Relaxed structures: Fm-3m Cu(111) on P21/m ZrSe3(001)

11 cells of Cu(111) on 3 of ZrSe3(001), with [2-31] along [1-10]; the film is strained by +2.7% and −2.0% in the plane and −0.1% along its normal. The learned potential PET-MAD placed the film on the substrate, for up to three pairs of terminations. DFT then relaxed up to 6 Å on each side of the interface, with the rest of the substrate held and the rest of the film rigid, and the same atoms of each slab alone.

The interface (Cu66Se54Zr18), relaxed in r2SCAN+rVV10:
138
Lattice="3.761 5.4177 0 -7.522 5.4177 0 0 0 51.2" pbc="T T F"
Se -2.828 2.155 6.902
Se 0.933 2.155 6.902
Se -6.58 5.232 6.877
Se -2.819 5.232 6.877
Se 0.942 5.232 6.877
Se -2.828 7.573 6.902
Zr -0.943 0.978 8.523
Zr -4.704 6.396 8.523
Zr -0.943 6.396 8.523
Se -4.701 3.69 9.51
Se -0.94 3.69 9.51
Se -4.701 9.107 9.51
Se -6.583 6.395 10.505
Se -2.822 6.395 10.505
Se 0.939 6.395 10.505
Zr -2.821 3.688 11.491
Zr 0.94 3.688 11.491
Zr -2.821 9.106 11.491
Se -0.94 2.49 13.095
Se -4.701 7.908 13.095
Se -0.94 7.907 13.095
Se -4.701 4.844 13.153
Se -0.94 4.844 13.153
Se 2.821 4.844 13.153
Se -6.582 6.474 16.332
Se -2.821 6.474 16.332
Se 0.94 6.474 16.332
Se -2.821 3.41 16.39
Se 0.94 3.41 16.39
Se -2.821 8.828 16.39
Zr -0.94 2.211 17.994
Zr -4.701 7.629 17.994
Zr -0.94 7.629 17.994
Se -4.701 4.924 18.966
Se -0.94 4.924 18.966
Se 2.821 4.924 18.966
Se -2.821 2.209 19.983
Se 0.94 2.209 19.983
Se -2.821 7.627 19.983
Zr -6.582 4.922 20.955
Zr -2.821 4.922 20.955
Zr 0.94 4.922 20.955
Se -4.701 3.724 22.559
Se -0.94 3.724 22.559
Se -4.701 6.078 22.617
Se -0.94 6.078 22.617
Se 2.821 6.078 22.617
Se -4.701 9.141 22.559
Se -2.821 2.29 25.796
Se 0.94 2.29 25.796
Se -2.821 7.708 25.796
Se -2.821 4.644 25.854
Se 0.94 4.644 25.854
Se -2.821 10.062 25.854
Zr -4.701 3.445 27.458
Zr -0.94 3.445 27.458
Zr -4.701 8.863 27.458
Se -0.971 0.745 28.461
Se -0.907 6.145 28.459
Se -4.707 6.157 28.456
Se -2.825 3.437 29.437
Se 0.943 3.448 29.44
Se -2.82 8.861 29.429
Zr -2.789 6.132 30.392
Zr -6.618 6.18 30.403
Zr 0.942 6.146 30.481
Se -0.947 2.199 31.995
Se -0.948 4.688 31.994
Se 2.857 4.8 31.984
Se -4.702 4.893 31.969
Se -4.694 7.43 31.98
Se -0.975 7.477 31.98
Cu 0.364 1.71 34.247
Cu 2.112 5.578 34.242
Cu -4.731 6.107 34.212
Cu -0.293 6.642 34.224
Cu -1.996 2.627 34.304
Cu -4.395 3.672 34.251
Cu 0.05 4.177 34.292
Cu -2.312 5.095 34.269
Cu -2.662 7.584 34.264
Cu -5.081 8.541 34.278
Cu -3.054 10.057 34.258
Cu -6.174 6.012 36.248
Cu -1.036 1.543 36.303
Cu -3.44 2.564 36.273
Cu 0.999 3.055 36.274
Cu -1.386 4.015 36.316
Cu 3.062 4.508 36.297
Cu -3.767 5.023 36.261
Cu 0.67 5.533 36.259
Cu -1.721 6.484 36.284
Cu -4.103 7.463 36.277
Cu -2.079 8.962 36.275
Cu -0.083 0.458 38.324
Cu -0.429 2.922 38.329
Cu -2.838 3.916 38.335
Cu 1.608 4.414 38.325
Cu -5.224 4.905 38.307
Cu -0.771 5.393 38.32
Cu -3.17 6.372 38.328
Cu 1.268 6.874 38.331
Cu -5.568 7.364 38.315
Cu -1.123 7.856 38.314
Cu -3.511 8.832 38.329
Cu 0.51 1.828 40.372
Cu -1.883 2.813 40.372
Cu -4.277 3.799 40.372
Cu 0.168 4.291 40.372
Cu -2.225 5.276 40.372
Cu 2.219 5.769 40.372
Cu -4.619 6.261 40.372
Cu -0.174 6.754 40.372
Cu -2.567 7.739 40.372
Cu -4.961 8.724 40.372
Cu -2.909 10.201 40.372
Cu -0.947 1.684 42.398
Cu -3.341 2.669 42.398
Cu 1.104 3.162 42.398
Cu -1.289 4.147 42.398
Cu 3.156 4.639 42.398
Cu -3.683 5.132 42.398
Cu 0.762 5.624 42.398
Cu -6.076 6.117 42.398
Cu -1.631 6.609 42.398
Cu -4.024 7.594 42.398
Cu -1.973 9.072 42.398
Cu -0.008 0.562 44.416
Cu -0.35 3.025 44.416
Cu -2.744 4.01 44.416
Cu 1.701 4.503 44.416
Cu -5.137 4.995 44.416
Cu -0.692 5.488 44.416
Cu -3.086 6.473 44.416
Cu 1.359 6.965 44.416
Cu -5.479 7.457 44.416
Cu -1.034 7.95 44.416
Cu -3.428 8.935 44.416

The strained slab of Fm-3m Cu(111) alone (Cu66), relaxed in r2SCAN+rVV10:
66
Lattice="3.761 5.4177 0 -7.522 5.4177 0 0 0 24" pbc="T T F"
Cu 0.4 1.681 6.941
Cu -1.991 2.666 6.94
Cu -4.386 3.65 6.941
Cu 0.058 4.143 6.94
Cu -2.333 5.127 6.942
Cu 2.111 5.621 6.942
Cu -4.727 6.113 6.942
Cu -0.283 6.606 6.941
Cu -2.676 7.591 6.941
Cu -5.069 8.576 6.941
Cu -3.018 10.053 6.941
Cu -1.043 1.559 8.962
Cu -3.438 2.545 8.962
Cu 1.007 3.039 8.962
Cu -1.385 4.021 8.962
Cu 3.06 4.515 8.962
Cu -3.779 5.007 8.962
Cu 0.665 5.501 8.961
Cu -6.172 5.994 8.962
Cu -1.727 6.484 8.962
Cu -4.121 7.47 8.962
Cu -2.07 8.948 8.963
Cu -0.095 0.453 10.989
Cu -0.438 2.915 10.989
Cu -2.831 3.901 10.989
Cu 1.614 4.394 10.989
Cu -5.225 4.886 10.989
Cu -0.779 5.378 10.989
Cu -3.173 6.363 10.989
Cu 1.272 6.856 10.988
Cu -5.567 7.349 10.989
Cu -1.122 7.84 10.989
Cu -3.515 8.826 10.989
Cu 0.51 1.809 13.016
Cu -1.883 2.794 13.016
Cu -4.277 3.779 13.016
Cu 0.168 4.272 13.016
Cu -2.225 5.257 13.016
Cu 2.22 5.749 13.016
Cu -4.619 6.242 13.016
Cu -0.174 6.734 13.016
Cu -2.567 7.719 13.016
Cu -4.96 8.704 13.016
Cu -2.909 10.182 13.016
Cu -0.947 1.665 15.042
Cu -3.34 2.65 15.042
Cu 1.104 3.142 15.042
Cu -1.289 4.127 15.042
Cu 3.156 4.62 15.042
Cu -3.682 5.112 15.042
Cu 0.762 5.605 15.042
Cu -6.076 6.097 15.042
Cu -1.631 6.59 15.042
Cu -4.024 7.575 15.042
Cu -1.973 9.052 15.042
Cu -0.008 0.543 17.06
Cu -0.35 3.006 17.06
Cu -2.743 3.99 17.06
Cu 1.701 4.483 17.06
Cu -5.137 4.976 17.06
Cu -0.692 5.468 17.06
Cu -3.085 6.453 17.06
Cu 1.359 6.946 17.06
Cu -5.479 7.438 17.06
Cu -1.034 7.931 17.06
Cu -3.427 8.916 17.06
